Relaxed structures from a DFT study of an adlayer of atomic F on Si-terminated Mo5Si3(110)

They can include metastable forms and reference structures, such as a clean host or a free molecule. Learned potentials proposed many of the starting structures, and made any amorphous part.

A slab (F18Mo30Si24), relaxed in rev-vdW-DF2 with the first 21 atoms held:
72
Lattice="10.0396 0 0 -0.743 10.012 0 0 0 22.5" pbc="T T F"
Si 9.141 0.834 6
Si 7.344 2.503 6
Si 5.547 4.172 6
Si 3.75 5.84 6
Si 1.953 7.509 6
Si 0.156 9.178 6
Mo 6.842 0.161 7.01
Mo 1.4 1.508 7.01
Mo 3.248 3.498 7.01
Mo 7.846 4.845 7.01
Mo -0.346 6.835 7.01
Mo 4.251 8.183 7.01
Si 4.121 0.834 7.129
Si 0.527 4.172 7.129
Si 6.973 7.509 7.129
Mo 8.93 2.409 8.058
Mo 5.758 2.597 8.058
Mo 5.335 5.746 8.058
Mo 2.164 5.935 8.058
Mo 1.741 9.083 8.058
Mo 8.61 9.272 8.058
Si 7.446 0.828 9.33
Si 7.223 4.156 9.333
Si 0.296 7.526 9.349
Si 0.725 0.849 9.355
Mo 3.242 1.661 9.434
Mo 1.443 3.353 9.406
Si 3.902 4.208 9.405
Mo -0.307 5.019 9.409
Mo 7.853 6.691 9.417
Si 3.621 7.443 9.398
Mo 6.062 8.304 9.414
Mo 4.244 9.993 9.391
Mo 8.864 2.409 10.738
Mo 1.755 9.112 10.709
Mo 5.752 2.58 10.765
Mo 8.556 9.323 10.808
Mo 5.388 5.659 10.954
Mo 2.23 5.928 10.952
Mo 7.975 4.907 11.615
Mo 6.852 0.226 11.68
Mo 1.236 1.473 11.707
Mo 3.087 3.379 11.744
Mo -0.289 6.937 11.7
Mo 4.233 8.308 11.724
Si 4.14 0.837 11.819
Si 0.526 4.151 11.818
Si 6.964 7.532 11.828
Si 0.12 9.164 12.77
Si 3.958 5.77 12.954
Si 6.219 4.318 13.154
F 8.828 5.861 13.246
Si 1.683 7.094 13.189
F 2.268 2.287 13.288
F 5.263 9.208 13.283
F 4.131 0.809 13.441
F 0.515 4.132 13.447
F 6.964 7.449 13.441
F 9.807 1.639 13.523
F 2.722 8.355 13.548
F 5.685 2.834 13.556
Si 8.252 0.992 13.765
F 3.507 4.366 13.769
F 4.28 6.629 14.275
F 0.386 9.382 14.346
F 7.854 9.614 14.518
F 6.251 4.989 14.6
F 1.467 6.486 14.644
F 8.385 3.695 15.637
Si 7.844 2.208 15.777
F 6.336 2.239 16.262
F 8.706 1.48 16.893

A slab (F18Mo30Si24), relaxed in rev-vdW-DF2 with the first 21 atoms held:
72
Lattice="10.0396 0 0 -0.743 10.012 0 0 0 22.5" pbc="T T F"
Si 9.141 0.834 6
Si 7.344 2.503 6
Si 5.547 4.172 6
Si 3.75 5.84 6
Si 1.953 7.509 6
Si 0.156 9.178 6
Mo 6.842 0.161 7.01
Mo 1.4 1.508 7.01
Mo 3.248 3.498 7.01
Mo 7.846 4.845 7.01
Mo -0.346 6.835 7.01
Mo 4.251 8.183 7.01
Si 4.121 0.834 7.129
Si 0.527 4.172 7.129
Si 6.973 7.509 7.129
Mo 8.93 2.409 8.058
Mo 5.758 2.597 8.058
Mo 5.335 5.746 8.058
Mo 2.164 5.935 8.058
Mo 1.741 9.083 8.058
Mo 8.61 9.272 8.058
Si 0.733 0.824 9.335
Si 7.201 4.178 9.338
Si 0.276 7.519 9.342
Si 7.443 0.806 9.408
Mo 3.23 1.655 9.412
Mo 1.445 3.358 9.401
Si 3.902 4.19 9.405
Mo -0.307 5.024 9.405
Mo 7.836 6.673 9.432
Si 3.628 7.433 9.383
Mo 6.059 8.314 9.405
Mo 4.253 9.996 9.397
Mo 8.907 2.453 10.688
Mo 5.769 2.591 10.749
Mo 1.783 9.069 10.653
Mo 5.318 5.704 10.94
Mo 2.208 5.909 10.935
Mo 8.565 9.331 10.861
Mo 1.284 1.537 11.646
Mo 7.995 4.865 11.616
Mo -0.295 6.935 11.703
Mo 4.238 8.328 11.708
Si 4.124 0.84 11.767
Mo 3.078 3.388 11.767
Si 6.907 7.539 11.767
Mo 6.813 0.266 11.875
Si 0.524 4.148 11.852
Si 0.311 9.175 12.7
Si 3.905 5.827 12.962
Si 6.139 4.565 13.133
F 8.776 5.918 13.242
Si 1.656 7.051 13.193
F 2.2 2.323 13.302
F 4.006 0.795 13.39
F 6.874 7.432 13.385
F 5.144 9.103 13.373
Si 8.723 0.15 13.539
F 0.4 4.121 13.478
F 2.749 8.294 13.49
F 5.329 3.126 13.552
F 9.732 1.43 13.742
F 3.309 4.457 13.751
Si 6.608 1.635 14.143
F 0.821 9.626 14.171
F 4.239 6.611 14.329
F 8.561 8.926 14.401
F 7.565 2.903 14.463
F 6.298 5.139 14.61
F 1.425 6.514 14.673
F 7.777 0.558 15.005
F 5.564 1.444 15.32

A slab (F18Mo30Si24), relaxed in rev-vdW-DF2 with the first 21 atoms held:
72
Lattice="10.0396 0 0 -0.743 10.012 0 0 0 22.5" pbc="T T F"
Si 9.141 0.834 6
Si 7.344 2.503 6
Si 5.547 4.172 6
Si 3.75 5.84 6
Si 1.953 7.509 6
Si 0.156 9.178 6
Mo 6.842 0.161 7.01
Mo 1.4 1.508 7.01
Mo 3.248 3.498 7.01
Mo 7.846 4.845 7.01
Mo -0.346 6.835 7.01
Mo 4.251 8.183 7.01
Si 4.121 0.834 7.129
Si 0.527 4.172 7.129
Si 6.973 7.509 7.129
Mo 8.93 2.409 8.058
Mo 5.758 2.597 8.058
Mo 5.335 5.746 8.058
Mo 2.164 5.935 8.058
Mo 1.741 9.083 8.058
Mo 8.61 9.272 8.058
Si 7.156 4.165 9.342
Si 3.638 7.528 9.324
Mo 5.022 0.033 9.382
Si 0.775 0.809 9.387
Si 7.457 0.817 9.367
Mo 3.251 1.662 9.445
Mo 1.425 3.351 9.409
Si 3.91 4.172 9.38
Mo 9.666 4.97 9.431
Si 0.255 7.492 9.378
Mo 6.102 8.346 9.41
Mo 7.821 6.661 9.503
Mo 8.934 2.365 10.675
Mo 2.166 5.961 10.692
Mo 1.839 9.018 10.693
Mo 5.21 5.875 10.798
Mo 8.588 9.253 10.835
Mo 5.823 2.583 10.859
Mo 7.848 4.611 11.663
Mo 4.279 8.247 11.699
Mo 6.864 0.281 11.821
Si 4.121 0.832 11.78
Mo 1.35 1.545 11.751
Mo 3.216 3.603 11.755
Si 0.553 4.147 11.783
Mo -0.213 6.819 11.78
Si 6.906 7.492 11.815
Si 0.411 9.143 12.601
Si 5.477 4.354 12.672
Si 8.962 0.233 13.176
F 8.595 5.778 13.15
F 2.443 2.485 13.305
F 5.162 9.159 13.335
F 3.895 0.561 13.373
F 0.484 4.142 13.413
F 6.959 7.46 13.426
F 9.891 1.564 13.602
F 7.787 3.269 13.708
F 3.022 5.21 13.662
F 0.685 6.804 13.719
Si 3.489 6.825 13.763
Si 6.909 1.861 13.88
F 5.661 4.675 14.227
F 0.878 9.086 14.317
F 5.483 2.218 14.501
F 8.37 9.366 14.507
F 4.655 6.87 14.859
Si 1.735 7.684 15.082
F 7.637 1.306 15.202
F 2.517 8.722 16.026
F 0.775 6.976 16.125

A slab (F18Mo30Si24), relaxed in rev-vdW-DF2 with the first 21 atoms held:
72
Lattice="10.0396 0 0 -0.743 10.012 0 0 0 22.5" pbc="T T F"
Si 9.141 0.834 6
Si 7.344 2.503 6
Si 5.547 4.172 6
Si 3.75 5.84 6
Si 1.953 7.509 6
Si 0.156 9.178 6
Mo 6.842 0.161 7.01
Mo 1.4 1.508 7.01
Mo 3.248 3.498 7.01
Mo 7.846 4.845 7.01
Mo -0.346 6.835 7.01
Mo 4.251 8.183 7.01
Si 4.121 0.834 7.129
Si 0.527 4.172 7.129
Si 6.973 7.509 7.129
Mo 8.93 2.409 8.058
Mo 5.758 2.597 8.058
Mo 5.335 5.746 8.058
Mo 2.164 5.935 8.058
Mo 1.741 9.083 8.058
Mo 8.61 9.272 8.058
Si 0.794 0.852 9.336
Si 7.239 4.189 9.336
Si 3.645 7.526 9.336
Mo 5.014 0.018 9.387
Si 7.487 0.854 9.418
Mo 3.242 1.663 9.389
Mo 1.42 3.355 9.387
Si 3.893 4.191 9.418
Mo -0.352 5.001 9.389
Mo 7.865 6.692 9.387
Si 0.298 7.529 9.418
Mo 6.093 8.338 9.389
Mo 5.8 2.641 10.663
Mo 2.205 5.978 10.662
Mo 8.651 9.315 10.662
Mo 8.951 2.429 10.899
Mo 5.357 5.766 10.899
Mo 1.763 9.104 10.899
Si 4.17 0.884 11.723
Mo 1.505 1.618 11.677
Si 0.576 4.221 11.722
Mo 7.95 4.955 11.677
Si 7.021 7.559 11.722
Mo 4.356 8.293 11.677
Mo 6.87 0.194 11.838
Mo 3.276 3.531 11.838
Mo -0.318 6.868 11.838
Si 9.55 1.28 13.102
Si 7.773 2.943 13.107
Si 5.956 4.618 13.102
Si 4.179 6.281 13.108
Si 2.362 7.955 13.103
Si 0.585 9.618 13.108
F 4.203 0.916 13.353
F 2.337 2.513 13.359
F 0.609 4.253 13.352
F 8.783 5.85 13.359
F 7.054 7.59 13.352
F 5.189 9.188 13.359
F 8.426 0.069 13.465
F 6.647 1.737 13.479
F 4.832 3.406 13.465
F 3.053 5.074 13.479
F 1.237 6.744 13.466
F -0.542 8.412 13.478
F 9.889 1.662 14.618
F 8.149 3.319 14.615
F 6.295 4.999 14.617
F 4.555 6.656 14.615
F 2.702 8.337 14.618
F 0.96 9.994 14.615

A slab (F19Mo30Si24), relaxed in rev-vdW-DF2 with the first 21 atoms held:
73
Lattice="10.0396 0 0 -0.743 10.012 0 0 0 22.5" pbc="T T F"
Si 9.141 0.834 6
Si 7.344 2.503 6
Si 5.547 4.172 6
Si 3.75 5.84 6
Si 1.953 7.509 6
Si 0.156 9.178 6
Mo 6.842 0.161 7.01
Mo 1.4 1.508 7.01
Mo 3.248 3.498 7.01
Mo 7.846 4.845 7.01
Mo -0.346 6.835 7.01
Mo 4.251 8.183 7.01
Si 4.121 0.834 7.129
Si 0.527 4.172 7.129
Si 6.973 7.509 7.129
Mo 8.93 2.409 8.058
Mo 5.758 2.597 8.058
Mo 5.335 5.746 8.058
Mo 2.164 5.935 8.058
Mo 1.741 9.083 8.058
Mo 8.61 9.272 8.058
Si 0.759 0.832 9.335
Si 7.49 0.847 9.334
Mo 1.423 3.351 9.395
Si 3.845 4.197 9.372
Si 7.258 4.157 9.399
Si 0.337 7.508 9.373
Si 3.576 7.496 9.351
Mo 6.048 8.333 9.371
Mo 4.986 0.023 9.457
Mo 3.223 1.64 9.464
Mo -0.35 5.006 9.479
Mo 7.863 6.72 9.478
Mo 5.662 2.571 10.615
Mo 5.417 5.709 10.701
Mo 8.581 9.278 10.682
Mo 8.9 2.382 10.862
Mo 2.231 5.927 10.869
Mo 1.792 9.077 10.861
Mo 6.931 0.148 11.611
Mo 4.343 8.115 11.603
Mo 1.264 1.417 11.7
Mo 3.092 3.304 11.691
Si 0.525 4.148 11.756
Mo 7.622 4.839 11.848
Mo -0.091 6.923 11.784
Si 6.877 7.581 11.788
F 4.396 1.789 12.691
Si 7.071 2.668 12.697
Si 3.723 0.203 12.765
Si 0.045 9.158 12.786
Si 3.424 5.78 12.989
Si 9.293 1.27 13.167
F 8.643 6.058 13.165
F 4.638 9.673 13.21
F 2.143 2.472 13.307
F 0.311 4.219 13.383
F 4.164 4.37 13.434
F 6.906 7.774 13.399
F 8.146 0.135 13.601
F 4.331 6.915 13.753
F 6.628 2.074 14.143
Si 0.991 6.866 14.144
F 3.255 0.306 14.282
F 2.297 5.592 14.331
F -0.198 9.212 14.409
F 9.586 1.865 14.61
Si 6.993 4.722 14.681
F 2.013 7.921 14.772
F 6.975 6.205 15.245
F 8.277 4.048 15.326
F 0.083 6.371 15.338
F 5.704 4.097 15.38

A slab (F19Mo30Si24), relaxed in rev-vdW-DF2 with the first 21 atoms held:
73
Lattice="10.0396 0 0 -0.743 10.012 0 0 0 22.5" pbc="T T F"
Si 9.141 0.834 6
Si 7.344 2.503 6
Si 5.547 4.172 6
Si 3.75 5.84 6
Si 1.953 7.509 6
Si 0.156 9.178 6
Mo 6.842 0.161 7.01
Mo 1.4 1.508 7.01
Mo 3.248 3.498 7.01
Mo 7.846 4.845 7.01
Mo -0.346 6.835 7.01
Mo 4.251 8.183 7.01
Si 4.121 0.834 7.129
Si 0.527 4.172 7.129
Si 6.973 7.509 7.129
Mo 8.93 2.409 8.058
Mo 5.758 2.597 8.058
Mo 5.335 5.746 8.058
Mo 2.164 5.935 8.058
Mo 1.741 9.083 8.058
Mo 8.61 9.272 8.058
Si 0.765 0.831 9.314
Si 3.87 4.196 9.299
Si 3.6 7.472 9.339
Si 7.492 0.87 9.41
Mo 3.237 1.613 9.428
Mo 1.438 3.354 9.377
Si 7.254 4.155 9.376
Mo 7.864 6.705 9.434
Si 0.302 7.545 9.39
Mo 6.063 8.333 9.379
Mo 5.009 0.006 9.471
Mo -0.35 4.961 9.508
Mo 5.779 2.551 10.643
Mo 8.556 9.345 10.71
Mo 5.275 5.711 10.775
Mo 2.113 6.023 10.865
Mo 1.869 9.054 10.887
Mo 8.938 2.406 10.97
Mo 3.278 3.437 11.486
Mo 1.236 1.417 11.641
Si 6.932 7.525 11.72
Mo 4.278 8.221 11.652
Mo 6.936 0.131 11.798
Mo 7.539 4.911 11.764
Mo -0.167 6.853 11.788
Si 0.732 4.063 11.851
F 4.419 1.828 12.514
Si 0.071 9.074 12.706
Si 3.717 5.755 12.821
Si 3.486 0.427 12.951
Si 7.579 2.91 13.089
F 8.88 5.718 13.18
Si 9.47 1.221 13.293
F 7.15 7.639 13.347
F 5.149 9.112 13.274
F 6.502 1.7 13.483
F 0.686 4.062 13.496
F 3.719 4.133 13.461
F 2.325 1.531 13.559
F 8.306 0.113 13.718
Si 1.166 6.926 14.013
Si 6.384 5.153 14.148
F 4.915 6.167 14.189
F 2.485 5.85 14.267
F -0.122 9.212 14.332
F 4.117 0.241 14.401
F 2.1 8.143 14.513
F 8.101 3.217 14.598
F -0.046 1.648 14.732
F 5.683 3.951 14.948
F 7.208 5.914 15.263
F 0.291 6.497 15.262

A slab (F19Mo30Si24), relaxed in rev-vdW-DF2 with the first 21 atoms held:
73
Lattice="10.0396 0 0 -0.743 10.012 0 0 0 22.5" pbc="T T F"
Si 9.141 0.834 6
Si 7.344 2.503 6
Si 5.547 4.172 6
Si 3.75 5.84 6
Si 1.953 7.509 6
Si 0.156 9.178 6
Mo 6.842 0.161 7.01
Mo 1.4 1.508 7.01
Mo 3.248 3.498 7.01
Mo 7.846 4.845 7.01
Mo -0.346 6.835 7.01
Mo 4.251 8.183 7.01
Si 4.121 0.834 7.129
Si 0.527 4.172 7.129
Si 6.973 7.509 7.129
Mo 8.93 2.409 8.058
Mo 5.758 2.597 8.058
Mo 5.335 5.746 8.058
Mo 2.164 5.935 8.058
Mo 1.741 9.083 8.058
Mo 8.61 9.272 8.058
Si 0.748 0.853 9.348
Si 3.659 7.478 9.327
Mo 5.045 0.031 9.386
Si 7.491 0.876 9.426
Si 7.178 4.105 9.416
Si 3.878 4.198 9.373
Mo 9.651 4.979 9.419
Mo 7.839 6.643 9.385
Si 0.258 7.505 9.418
Mo 6.104 8.353 9.392
Mo 3.253 1.657 9.468
Mo 1.414 3.344 9.454
Mo 1.837 9.066 10.694
Mo 5.314 5.725 10.833
Mo 2.127 6.014 10.751
Mo 8.683 9.324 10.788
Mo 8.88 2.436 10.887
Mo 5.686 2.562 10.903
Si 7.038 7.517 11.644
Mo 4.324 8.22 11.629
Mo 1.325 1.529 11.673
Mo 3.267 3.592 11.724
Mo 6.869 0.109 11.802
Si 4.181 0.734 11.832
Si 0.468 4.231 11.771
Mo 7.792 4.916 11.782
Mo -0.358 6.855 11.892
Si 0.533 8.988 12.737
Si 4.152 6.115 13.038
F 2.473 2.415 13.166
Si 8.926 1.824 13.326
F 5.244 8.993 13.344
F 4.064 0.614 13.45
Si 5.738 2.974 13.366
F 0.565 4.03 13.385
F 8.623 5.829 13.406
F 2.84 5.136 13.453
F 8.175 0.35 13.637
F 6.789 4.245 13.692
F 0.389 1.357 13.806
F 1.037 9.458 14.185
F 6.246 1.807 14.337
F 4.506 3.509 14.262
F 8.59 2.704 14.605
Si 0.517 6.857 14.572
F 6.669 7.026 14.838
F 2.034 7.239 14.926
Si 5.144 6.677 15.144
F 0.342 5.473 15.327
F -0.526 7.792 15.337
F 4.501 7.94 15.843
F 5.102 5.477 16.176
